Relaxed crystal structures

HfMnCoAl (P4/nmm), relaxed in r2SCAN:
{"group": "P4/nmm", "origin": 1, "cell": {"a": 4.359, "c": 6.142}, "sites": [["Mn", "2a", 0, 0, 0], ["Co", "2b", 0, 0, 0.5], ["Hf", "2c", 0, 0.5, 0.2687], ["Al", "2c", 0, 0.5, 0.7467]]}
